Relaxed structures: Ga3Cu on amorphous ZrO2

The learned potential PET-MAD made the oxide and the electrode by melting and quenching. DFT then relaxed the atoms toward forces of 0.1 eV/Å.

A periodic stack of oxide and electrode (Cu18Ga53O84Zr42), relaxed in r2SCAN:
197
Lattice="10.5 0 0 0 10.5 0 0 0 26.9923" pbc="T T T"
Zr 2.463 2.944 0.112
Zr 2.396 8.652 0.176
Zr 10.099 0.814 0.431
O 0.87 9.795 0.383
O 3.804 4.518 0.609
Zr 7.875 3.378 0.715
Zr 10.278 6.027 0.703
O 4.12 7.04 0.946
O 3.697 1.645 1.131
O 1.45 7.044 1.073
O 6.279 10.067 1.104
O 1.276 4.427 1.274
O 6.758 7.494 1.29
O 1.119 1.859 1.611
O 3.507 9.573 1.585
O 6.412 2.157 1.712
O 6.377 4.795 1.698
O 9.105 4.732 1.815
O 9.006 9.917 1.783
O 8.984 2.002 2.003
Zr 2.826 5.733 1.989
O 9.523 7.222 2.234
Zr 5.072 8.4 2.284
Zr 7.462 0.475 2.636
Zr 2.668 0.777 2.706
Zr 7.751 6.301 2.78
Zr 0.106 3.103 3.046
Zr 5.766 3.546 3.308
O 1.217 9.756 3.342
O 3.92 4.712 3.401
O 3.339 7.344 3.441
Zr 9.883 8.824 3.467
O 5.922 7.024 3.623
O 4.244 2.157 3.706
O 6.086 9.663 3.663
O 0.838 4.828 3.852
O 1.728 2.17 4.107
O 7.47 4.632 4.057
O 3.615 10.251 4.175
O 6.708 1.778 4.262
O 8.641 10.264 4.325
O 8.27 7.638 4.353
O 9.765 2.271 4.777
O 0.657 7.599 4.824
Zr 4.529 6.296 5.018
Zr 2.362 8.812 4.998
Zr 4.98 0.815 5.18
Zr 3.168 3.505 5.185
Zr 6.664 8.463 5.313
O 5.254 4.253 5.353
O 4.443 8.288 5.641
Zr 0.7 5.657 5.667
Zr 8.157 1.286 5.824
O 2.828 5.591 5.769
O 1.629 10.345 6.017
Zr 0.817 1.635 6.141
Zr 7.428 4.8 6.117
O 9.341 5.294 6.189
O 6.354 6.591 6.17
O 6.577 10.37 6.206
O 3.779 1.937 6.276
O 1.411 3.584 6.31
O 7.433 2.904 6.659
O 9.655 0.898 7.096
Ga 1.51 7.822 8.127
Ga 9.427 7.599 8.673
Ga 3.313 9.59 8.768
Ga 9.643 0.607 9.072
Ga 7.44 4.008 9.331
Cu 7.211 6.646 9.279
Ga 5.073 7.913 9.325
Cu 3.629 1.379 9.366
Ga 5.104 5.219 9.422
Ga 1.377 2.137 9.534
Ga 2.64 5.993 9.522
Ga 7.581 9.414 9.535
Cu 7.524 1.448 9.992
Cu 3.219 3.721 10.081
Cu 9.25 5.412 10.241
Ga 0.566 9.34 10.17
Cu 5.494 0.031 10.276
Ga 5.399 2.656 10.338
Ga 9.485 2.903 10.431
Cu 0.595 6.913 10.717
Cu 2.768 8.154 10.888
Ga 1.008 4.493 10.982
Ga 2.534 0.275 11.237
Ga 8.984 7.949 11.437
Cu 6.543 8.06 11.415
Cu 0.159 0.965 11.712
Ga 7.108 5.668 11.665
Ga 4.508 6.443 11.89
Cu 7.361 3.225 11.996
Ga 4.702 9.335 12.304
Ga 6.667 0.818 12.421
Ga 1.894 7.199 12.938
Ga 5.098 3.183 13.154
Ga 9.226 10.163 13.315
Ga 9.369 2.529 13.432
Ga 1.364 3.963 13.43
Cu 2.582 9.524 13.444
Ga 1.637 1.301 13.672
Ga 9.883 7.413 13.816
Ga 6.911 8.164 13.832
Ga 7.303 4.513 14.144
Ga 3.597 5.297 14.101
Cu 7.014 0.016 14.716
Cu 3.152 2.871 14.813
Ga 9.918 4.916 14.848
Ga 4.636 9.167 14.967
Ga 5.154 1.422 15.232
Cu 8.1 6.538 15.242
Ga 5.547 6.48 15.336
Ga 0.901 9.283 15.275
Ga 1.664 6.58 15.491
Cu 8.867 9.021 15.516
Cu 2.873 0.368 15.556
Ga 8.959 1.262 15.65
Cu 5.342 3.965 15.658
Ga 1.964 2.435 17.248
Ga 6.975 3.2 17.448
Ga 8.663 5.134 17.389
Ga 3.746 5.352 17.366
Ga 7.061 10.086 17.359
Ga 0.927 4.963 17.536
Ga 5.408 7.869 17.49
Ga 9.929 2.627 17.612
Ga 8.086 7.588 17.579
Ga 4.416 10.445 17.637
Ga 4.449 2.713 17.765
Ga 9.772 9.799 17.777
Ga 1.763 10.198 17.752
Ga 2.967 7.889 18.394
Ga 0.218 7.37 18.571
Ga 8.195 1.32 18.805
O 3.204 0.834 20.426
O 3.503 7.902 20.41
O 0.128 7.207 20.565
O 7.918 1.622 20.726
O 2.615 4.795 20.708
O 0.614 3.023 20.908
O 5.531 5.424 20.895
Zr 2.622 2.586 21.016
O 9.172 4.749 21.066
Zr 0.701 5.308 21.231
O 7.583 7.482 21.211
O 5.765 10.244 21.243
Zr 3.749 9.677 21.384
Zr 7.339 5.575 21.598
Zr 3.875 6.223 21.57
Zr 9.249 2.767 21.678
O 4.414 2.909 21.878
Zr 6.155 1.695 22.031
Zr 0.349 8.445 22.209
O 9.111 9.46 22.226
O 1.813 9.793 22.151
Zr 7.003 8.952 22.33
O 7.331 3.447 22.39
O 1.889 6.849 22.378
O 5.017 8.013 22.769
O 2.263 2.159 23.141
O 0.72 4.544 23.112
O 7.252 0.444 23.218
O 3.524 5.28 23.372
O 3.954 10.29 23.385
O 9.775 1.847 23.48
O 7.148 5.865 23.575
O 10.283 7.076 23.652
O 5.655 2.377 23.911
Zr 3.849 3.347 23.99
Zr 9.019 10.434 24.118
Zr 2.085 0.361 24.173
O 0.412 9.721 24.23
O 8.936 4.279 24.32
Zr 1.737 6.016 24.291
O 7.841 8.544 24.384
Zr 6.947 3.838 24.543
Zr 4.529 8.685 24.696
Zr 0.134 3.307 24.813
Zr 8.776 6.423 24.788
O 5.164 4.611 25.235
O 2.122 4.058 25.283
O 2.869 7.428 25.315
O 5.779 10.053 25.642
O 3.83 2.115 25.697
O 0.122 5.552 25.721
O 3.107 9.901 25.708
O 1.107 1.608 25.784
O 5.826 7.479 25.839
O 8.668 10.472 26.146
O 6.808 2.43 26.198
O 7.492 5.034 26.331
O 9.539 2.808 26.581
O 8.91 7.371 26.585
Zr 7.333 8.805 26.616
Zr 5.333 1.176 26.807
Zr 5.492 5.712 26.903

A periodic stack of oxide and electrode (Cu18Ga53O84Zr42), relaxed in r2SCAN:
197
Lattice="10.5 0 0 0 10.5 0 0 0 27.1067" pbc="T T T"
Zr 6.539 8.58 0.182
Zr 3.928 0.125 0.459
Zr 7.809 1.941 0.463
Zr 3.551 3.526 0.642
O 0.108 5.444 0.705
O 7.002 0.085 0.926
O 7.203 3.919 1.031
O 5.795 6.775 1.189
Zr 9.687 7.048 1.237
O 1.694 2.804 1.281
O 9.581 2.889 1.416
O 4.788 9.062 1.412
O 2.114 10.373 1.412
O 4.502 1.726 1.809
O 7.985 8.394 1.752
O 2.25 7.614 1.874
O 10.198 0.251 1.967
O 3.881 4.971 2.022
Zr 4.141 7.339 2.374
O 7.607 1.776 2.644
O 8.633 5.815 2.615
Zr 8.272 10.154 2.609
Zr 0.69 2.037 2.822
Zr 8.121 3.825 2.912
Zr 1.492 9.063 3.065
O 10.207 7.903 3.184
Zr 5.569 1.425 3.606
O 6.02 3.516 3.83
O 3.439 8.876 3.774
O 6.53 10.158 3.797
O 9.935 3.236 3.936
O 2.347 3.048 4.003
Zr 3.815 4.549 4.011
O 1.265 0.477 4.09
O 5.09 6.434 4.097
O 2.518 5.95 4.443
Zr 8.923 6.746 4.404
O 9.072 10.321 4.553
O 8.076 4.75 4.849
O 4.038 0.972 4.926
O 7.535 7.875 5.291
O 1.317 8.743 5.424
O 6.726 1.596 5.586
O 10.287 6.044 5.673
Zr 3.441 9.564 5.683
O 4.321 3.6 5.786
Zr 7.333 10.154 5.781
Zr 2.606 2.352 5.941
Zr 6.551 3.655 5.926
Zr 10.04 3.874 5.899
Zr 5.595 7.191 5.861
Zr 0.196 10.465 5.897
O 0.417 2.002 6.139
Zr 1.828 6.374 6.229
O 5.476 9.286 6.191
O 3.613 7.558 6.333
O 1.53 4.291 6.439
O 2.272 0.373 6.829
O 6.096 5.498 6.773
O 8.391 3.52 7.02
O 9.012 10.022 7.026
Ga 5.97 5.369 8.847
Ga 3.367 5.681 8.756
Ga 2.626 0.641 8.906
Ga 8.007 3.903 8.922
Ga 8.649 9.792 8.956
Ga 3.677 2.998 9.069
Ga 6.029 1.88 9.169
Ga 1.353 7.305 9.23
Ga 9.686 5.968 9.347
Ga 7.637 7.421 9.365
Ga 5.986 9.83 9.449
Ga 3.441 8.943 9.844
Ga 8.662 1.656 9.877
Cu 5.273 7.332 10.112
Ga 0.496 9.738 10.075
Ga 1.718 4.475 10.53
Ga 0.921 1.904 10.567
Cu 9.752 3.862 10.715
Cu 3.086 6.564 11.129
Ga 4.766 2.916 11.548
Cu 6.762 1.091 11.607
Ga 8.56 6.346 11.761
Ga 0.89 7.329 11.978
Ga 6.214 8.982 11.994
Ga 8.815 9.973 11.98
Ga 5.559 5.755 12.077
Cu 9.233 2 12.313
Ga 7.261 3.608 12.293
Ga 2.967 9.378 12.345
Cu 0.743 0.072 12.508
Ga 2.93 4.608 12.943
Ga 4.921 0.644 13.177
Ga 2.481 1.825 13.162
Ga 10.158 4.313 13.189
Cu 7.974 8.191 13.475
Cu 3.631 6.942 13.575
Cu 9.978 6.745 13.844
Cu 7.483 5.649 13.909
Ga 7.682 1.068 13.997
Cu 1.588 8.328 14.165
Ga 10.435 1.554 14.428
Ga 9.913 9.389 14.46
Ga 5.873 7.679 14.65
Cu 1.475 3.528 14.791
Ga 3.838 9.23 14.827
Ga 5.028 5.178 14.907
Ga 7.177 3.537 15.111
Ga 1.618 5.99 15.081
Ga 3.863 2.808 15.455
Cu 9.548 4.897 15.615
Cu 7.355 9.538 15.621
Ga 5.834 1.135 15.74
Ga 8.464 7.193 15.783
Cu 0.452 0.025 16.46
Cu 0.539 7.964 16.504
Cu 3.342 4.757 17
Cu 5.031 9.225 16.983
Ga 9.783 2.109 17.119
Ga 2.53 9.376 17.214
Ga 1.978 1.801 17.254
Ga 0.978 4.241 17.322
Ga 4.822 6.617 17.333
Ga 9.201 9.324 17.593
Ga 7.314 2.665 17.68
Ga 7.328 5.335 17.668
Ga 9.805 6.228 17.94
Ga 4.359 1.006 18.023
Ga 2.142 6.712 17.962
Ga 6.938 0.098 18.055
Ga 6.957 7.962 18.062
Ga 4.941 3.64 18.502
O 2.141 6.678 20.034
O 0.823 3.623 20.291
O 5.007 3.907 20.506
O 3.672 9.563 20.651
O 8.194 2.45 20.752
O 9.583 6.742 20.836
Zr 0.577 5.523 20.877
O 7.42 8.88 20.934
Zr 7.656 0.283 21.099
O 9.843 0.365 21.125
O 5.87 1.222 21.392
Zr 10.107 2.512 21.377
Zr 3.229 7.774 21.352
O 2.982 2.201 21.634
Zr 6.688 3.568 21.624
Zr 4.037 0.538 21.948
Zr 3.492 4.096 21.979
O 4.414 6.314 22.044
Zr 8.159 7.351 22.041
O 7.19 5.445 22.227
O 9.746 4.282 22.27
O 1.885 5.38 22.481
O 1.715 8.422 22.534
Zr 0.283 10.043 22.735
O 9.446 8.615 23.03
O 5.18 3.976 23.111
O 4.295 9.171 23.24
O 7.647 0.208 23.261
O 10.293 1.676 23.294
O 6.534 7.939 23.327
O 2.195 0.216 23.379
O 7.527 2.852 23.484
Zr 5.582 6.295 23.849
O 4.726 1.206 23.919
O 2.879 3.558 24.035
O 8.797 6.505 24.018
Zr 8.767 4.511 24.096
Zr 6.077 9.757 24.288
O 3.558 6.784 24.527
Zr 2.645 8.654 24.458
Zr 8.806 1.234 24.705
Zr 2.531 1.691 24.74
Zr 1.938 5.456 24.669
O 10.341 10.043 24.818
Zr 5.612 2.889 24.862
O 6.82 4.846 24.928
O 1.06 7.385 24.921
O 0.126 4.701 24.997
Zr 9.441 8.059 25.143
O 7.697 9.168 25.533
O 6.848 1.572 25.719
O 8.929 3.128 25.805
O 5.836 7.101 25.767
O 1.005 1.837 25.989
O 2.456 10.051 25.984
O 5.128 9.738 26.067
O 3.871 1.894 26.309
O 5.042 4.14 26.459
O 2.279 4.467 26.465
O 9.2 0.773 26.686
O 8.311 6.777 26.788
Zr 0.258 3.701 26.914
Zr 6.586 5.519 26.932
Zr 0.547 10.46 27.012
O 10.346 8.563 27.074

A periodic stack of oxide and electrode (Cu18Ga53O84Zr42), relaxed in r2SCAN:
197
Lattice="10.5 0 0 0 10.5 0 0 0 26.7959" pbc="T T T"
Zr 1.775 5.767 0.034
Zr 3.818 8.675 0.026
Zr 7.82 2.85 0.199
O 0.607 0.971 0.259
Zr 2.045 2.395 0.496
O 5.979 1.928 0.629
O 4.983 6.975 0.662
O 8.474 0.968 0.798
O 6.424 4.511 0.934
O 2.513 7.346 1.193
O 6.75 9.327 1.212
O 2.367 4.267 1.415
O 8.118 6.926 1.372
Zr 4.751 3.659 1.599
O 0.322 6.179 1.6
O 3.546 1.52 1.711
O 9.492 9.28 1.665
Zr 5.479 0.384 1.987
Zr 10.027 0.872 2.113
O 8.793 3.102 2.14
Zr 9.072 5.233 2.082
O 4.162 9.255 2.134
Zr 0.817 8.069 2.432
O 1.133 2.217 2.522
Zr 4.218 7.199 2.812
Zr 7.779 8.467 2.798
O 1.169 10.08 2.754
O 4.09 5.156 2.905
O 5.602 2.518 3.022
O 6.258 7.137 3.125
O 6.982 10.409 3.372
Zr 2.567 0.905 3.479
Zr 1.897 4.291 3.533
O 10.376 4.44 3.612
O 2.261 7.59 3.758
O 9.766 7.688 3.794
O 7.884 5.074 3.905
O 9.442 1.11 4.111
O 3.099 2.834 4.185
O 4.375 0.458 4.361
Zr 8.838 3.165 4.366
O 4.582 7.151 4.933
O 7.563 8.453 4.901
Zr 5.118 2.902 4.973
Zr 6.551 6.306 5.016
O 7.138 2.17 5.248
O 2.125 5.242 5.208
Zr 7.415 0.108 5.324
O 1.889 0.606 5.445
O 5.642 4.66 5.588
Zr 2.711 7.028 5.763
Zr 9.407 7.917 5.808
O 10.052 2.857 5.927
Zr 0.141 1.035 6.231
O 9.246 9.986 6.255
Zr 4.024 0.067 6.361
O 0.796 7.798 6.408
O 8.091 6.534 6.545
O 5.953 10.204 6.543
O 4.362 2.085 6.693
O 3.21 8.8 6.854
Ga 3.608 5.534 8.145
Ga 1.686 8.638 8.112
Ga 4.298 2.934 8.444
Ga 7.932 6.08 8.509
Ga 1.619 0.538 8.902
Ga 10.206 2.185 9.088
Cu 10 4.63 9.143
Ga 7.663 3.578 9.197
Ga 1.903 3.778 9.254
Ga 1.379 6.378 9.373
Ga 5.588 6.41 9.564
Ga 8.774 9.053 9.666
Ga 7.95 0.964 9.808
Ga 4.01 0.491 9.951
Ga 6.053 9.018 10.097
Cu 5.827 2.269 10.187
Cu 9.565 6.837 10.156
Ga 3.439 8.201 10.518
Cu 3.497 5.686 10.783
Cu 10.334 0.268 10.857
Cu 1.746 1.919 10.972
Ga 0.718 8.409 11.188
Ga 3.734 3.322 11.489
Ga 6.092 4.517 11.501
Ga 9.017 4.52 11.465
Ga 7.771 7.197 11.788
Ga 1.232 4.768 11.895
Ga 5.985 0.749 12.076
Cu 5.366 6.837 12.292
Ga 10.153 2.336 12.411
Ga 3.209 0.611 12.581
Ga 8.594 10.475 12.626
Cu 9.952 6.52 12.843
Cu 6.514 9.012 13
Ga 0.793 10.299 13.244
Ga 3.383 5.798 13.322
Cu 2.095 2.823 13.419
Ga 4 8.641 13.478
Ga 7.666 4.345 13.772
Ga 1.446 7.697 13.773
Ga 7.359 1.802 14.082
Ga 4.523 2.911 14.242
Cu 7.232 6.937 14.207
Cu 5.477 5.174 14.332
Cu 5.08 0.48 14.354
Cu 1.223 5.199 14.352
Ga 9.234 8.562 14.361
Ga 0.074 2.989 14.94
Ga 9.504 5.777 15.164
Ga 2.167 1.15 15.284
Ga 6.235 8.936 15.465
Cu 1.112 9.407 15.601
Cu 3.337 5.085 15.813
Cu 3.667 9.658 15.914
Cu 7.237 5.4 16.201
Ga 8.601 1.636 16.311
Ga 2.572 7.414 16.327
Ga 5.181 6.622 16.697
Ga 4.988 1.264 16.778
Ga 5.27 3.901 16.967
Ga 1.127 5.144 16.98
Ga 9.554 8.673 17.021
Ga 2.674 2.945 17.228
Ga 0.414 0.475 17.495
Ga 9.113 6.102 17.727
Ga 7.622 10.079 17.69
Ga 10.474 2.972 17.809
Ga 7.938 3.66 17.791
Ga 5.119 9.152 17.841
Ga 2.429 9.547 18.138
Ga 0.923 7.376 18.517
Zr 6.018 1.475 19.538
O 7.68 0.275 19.558
O 7.311 3.099 19.596
O 5.075 6.571 19.986
O 0.974 7.189 20.397
O 2.555 4.912 20.525
O 4.689 2.719 20.626
Zr 4.471 4.825 20.661
O 7.431 8.251 20.69
Zr 5.338 8.4 20.707
O 5.232 0.093 20.858
O 0.151 10.204 20.87
O 0.096 3.367 20.999
O 9.277 5.514 21.12
Zr 8.649 9.93 21.176
Zr 8.437 3.537 21.26
Zr 0.85 5.324 21.468
O 2.479 0.295 21.599
Zr 1.569 8.816 21.591
O 8.994 1.519 21.678
Zr 0.687 1.55 21.821
O 6.8 5.006 21.751
O 3.586 8.233 21.825
Zr 7.986 6.772 22.067
Zr 4.098 1.377 22.188
O 9.573 8.205 22.266
O 6.743 2.347 22.445
O 2.369 2.583 22.556
O 4.321 5.188 22.692
O 6.006 7.734 22.734
O 1.599 6.906 22.901
O 7.669 10.11 22.929
O 8.546 3.739 23.361
Zr 6.143 4.094 23.533
O 0.822 4.472 23.45
Zr 3.68 6.939 23.498
O 1.258 9.303 23.55
O 10.468 1.206 23.683
O 4.861 0.319 23.817
Zr 8.217 1.596 23.788
O 4.453 2.89 23.844
O 8.931 6.308 23.872
Zr 10.427 7.743 24.139
Zr 6.182 9.253 24.165
Zr 2.53 3.643 24.332
Zr 9.764 4.524 24.881
O 6.304 5.521 24.903
O 4.436 8.182 24.869
O 6.691 2.776 25.1
O 2.972 5.659 25.083
Zr 1.036 0.108 25.181
O 7.221 0.298 25.28
O 2.497 1.607 25.268
O 9.836 9.282 25.38
Zr 4.988 1.637 25.545
O 9.176 2.577 25.492
O 0.313 6.368 25.605
O 7.183 8.151 25.608
O 1.132 3.849 25.978
O 2.054 9.156 26.115
O 3.91 3.224 26.461
O 4.734 10.417 26.619
Zr 6.708 6.338 26.672
Zr 8.245 9.638 26.652
O 8.743 4.802 26.752

A periodic stack of oxide and electrode (Cu18Ga53O84Zr42), relaxed in r2SCAN:
197
Lattice="10.5 0 0 0 10.5 0 0 0 27.3421" pbc="T T T"
O 4.907 2.37 0.066
Zr 7.421 5.533 0.277
Zr 9.332 8.859 0.33
Zr 3.966 7.262 0.443
O 5.299 8.832 0.356
O 2.97 0.283 0.563
O 8.846 2.176 0.721
Zr 10.266 3.838 0.658
O 1.514 2.516 0.908
Zr 6.809 2.116 1.07
O 1.22 5.057 1.145
O 5.584 6.157 1.095
O 7.809 7.545 1.113
O 2.31 8.175 1.109
O 0.367 10.286 1.144
O 5.75 0.514 1.636
O 10.281 7.653 1.65
O 6.699 4.065 1.692
O 8.326 9.946 1.84
O 8.875 5.142 1.861
O 3.664 3.767 1.96
Zr 6.427 9.137 2.155
Zr 2.38 9.913 2.339
Zr 1.454 6.593 2.37
Zr 9.66 0.957 2.575
O 3.6 6.629 2.581
O 10.2 3.029 2.749
Zr 4.981 5.019 2.754
Zr 1.991 2.821 3.043
Zr 8.793 7.027 3.027
O 7.744 1.843 3.075
O 4.25 9.242 3.11
O 1.119 0.755 3.319
O 3.504 1.383 3.303
Zr 8.154 3.853 3.411
O 6.76 7.668 3.531
O 2.155 4.724 3.826
O 0.099 6.342 3.805
O 1.774 8.368 3.8
O 6.043 3.771 3.99
O 6.615 10.219 4.141
O 8.174 5.571 4.462
Zr 4.549 0.304 4.637
O 9.523 0.681 4.636
Zr 3.772 7.535 4.581
O 9.077 8.275 4.634
O 4.771 5.762 4.747
O 1.344 2.694 5.098
Zr 7.631 1.193 5.237
O 8.346 3.178 5.402
Zr 0.461 7.674 5.427
Zr 7.11 8.468 5.506
O 2.822 10.396 5.492
Zr 1.007 0.655 5.582
O 5.043 8.678 5.625
O 5.577 1.786 5.675
Zr 1.691 4.633 5.766
O 2.321 6.751 5.772
Zr 5.217 3.892 5.863
O 10.442 5.807 6.316
Zr 8.495 5.05 6.469
O 0.392 9.396 6.501
O 3.388 4.074 6.568
O 7.604 10.149 6.578
O 7.647 6.975 6.764
O 6.569 4.465 7.128
Ga 1.426 1.665 8.313
Ga 9.79 3.366 8.497
Ga 10.446 9.77 8.512
Ga 7.941 10.037 8.621
Ga 7.824 7.104 8.758
Ga 6.86 4.439 9.149
Ga 10.068 5.993 9.155
Ga 3.188 3.704 9.516
Ga 7.666 2.006 9.607
Cu 5.891 0.338 9.842
Ga 3.6 1.166 9.777
Ga 1.141 7.934 9.836
Ga 2.99 6.26 9.862
Ga 5.518 6.41 10.11
Cu 6.605 8.597 10.125
Ga 3.971 9.008 10.073
Cu 5.381 2.777 10.192
Ga 10.147 1.574 10.37
Cu 1.599 10.364 10.371
Ga 0.586 4.066 10.623
Cu 0.025 6.265 11.643
Ga 8.377 7.639 11.627
Cu 1.899 2.299 11.733
Cu 0.268 8.7 12.046
Ga 7.11 10.225 12.012
Ga 6.813 2.856 12.286
Ga 4.146 2.933 12.447
Ga 3.917 6.864 12.538
Ga 8.968 4.493 12.619
Ga 0.389 0.516 12.681
Ga 2.069 4.844 12.692
Ga 6.302 5.653 12.808
Ga 2.673 9.27 12.777
Ga 4.982 0.331 13.589
Ga 8.589 1.539 13.626
Ga 5.944 8.339 13.62
Ga 1.154 7.142 13.691
Cu 2.625 1.081 13.8
Ga 9.009 9.359 13.77
Ga 0.777 2.861 14.033
Cu 4.193 4.865 14.123
Ga 8.621 6.728 14.161
Cu 5.427 2.673 14.52
Cu 9.635 4.521 15.049
Ga 6.994 4.564 15.286
Cu 1.741 4.845 15.37
Ga 3.415 6.909 15.405
Cu 6.038 6.802 15.636
Ga 2.689 9.53 15.58
Cu 8.796 0.181 15.769
Cu 4.308 1.037 16.092
Ga 8.393 2.53 16.112
Ga 0.362 6.703 16.146
Cu 5.144 9.07 16.06
Ga 3.635 3.454 16.273
Ga 1.87 1.479 16.436
Ga 0.267 9.437 16.505
Cu 8.356 6.301 16.567
Ga 7.689 8.619 16.605
Ga 6.592 0.454 16.885
Ga 5.952 2.913 17.234
Ga 0.146 3.869 17.312
Ga 2.743 5.441 17.629
Ga 10.102 1.324 17.724
Ga 4.579 7.359 17.804
Ga 6.329 5.453 17.862
Cu 9.796 7.69 18.087
Ga 3.845 10.011 18.084
Ga 9.09 5.381 18.631
Ga 1.229 6.655 19.092
Ga 9.877 9.755 19.142
O 8.407 5.114 20.404
O 4.674 8.871 20.7
O 3.064 2.087 20.801
O 2.215 7.25 20.773
O 0.346 9.762 20.852
Zr 3.706 0.205 21
Zr 6.443 5.099 21.023
O 4.24 5.293 20.954
O 0.797 4.407 21.106
O 6.06 3.139 21.266
Zr 2.711 3.946 21.261
O 6.248 7.1 21.345
O 7.998 10.489 21.57
O 8.97 2.509 21.748
Zr 4.101 7.192 21.769
Zr 6.479 9.09 21.833
O 5.454 0.481 21.983
Zr 9.514 4.534 21.999
Zr 10.011 0.665 22.122
Zr 0.894 8.075 22.059
Zr 7.071 1.837 22.289
O 2.627 9.743 22.395
O 7.468 4.922 22.831
O 10.189 6.576 22.877
O 0.897 1.81 22.995
O 2.661 4.165 23.262
O 4.991 8.51 23.252
O 10.497 9.45 23.306
O 2.487 7.351 23.43
O 4.96 5.882 23.524
O 7.483 8.584 23.615
O 8.73 0.855 23.951
O 9.843 4.134 24.025
O 6.88 2.583 24.166
Zr 3.193 9.204 24.307
Zr 1.194 3.159 24.371
Zr 6.308 4.535 24.568
Zr 9.045 9.423 24.679
Zr 3.368 5.721 24.783
Zr 10.163 6.012 24.981
Zr 6.103 8.186 25.122
O 4.869 10.026 25.242
O 1.391 5.191 25.281
O 4.504 4.12 25.381
O 1.901 10.096 25.47
O 3.995 7.602 25.622
Zr 8.344 1.998 25.69
O 6.731 6.281 25.729
O 2.429 2.323 25.797
O 10.036 7.904 25.777
O 10.412 2.607 26.09
O 7.641 8.922 26.167
O 9.652 0.096 26.292
O 7.312 3.769 26.398
O 6.914 1.01 26.641
O 9.379 5.301 26.703
Zr 1.121 0.859 26.807
O 3.309 5.558 26.956
Zr 4.828 0.337 27.078
Zr 3.319 3.527 27.245
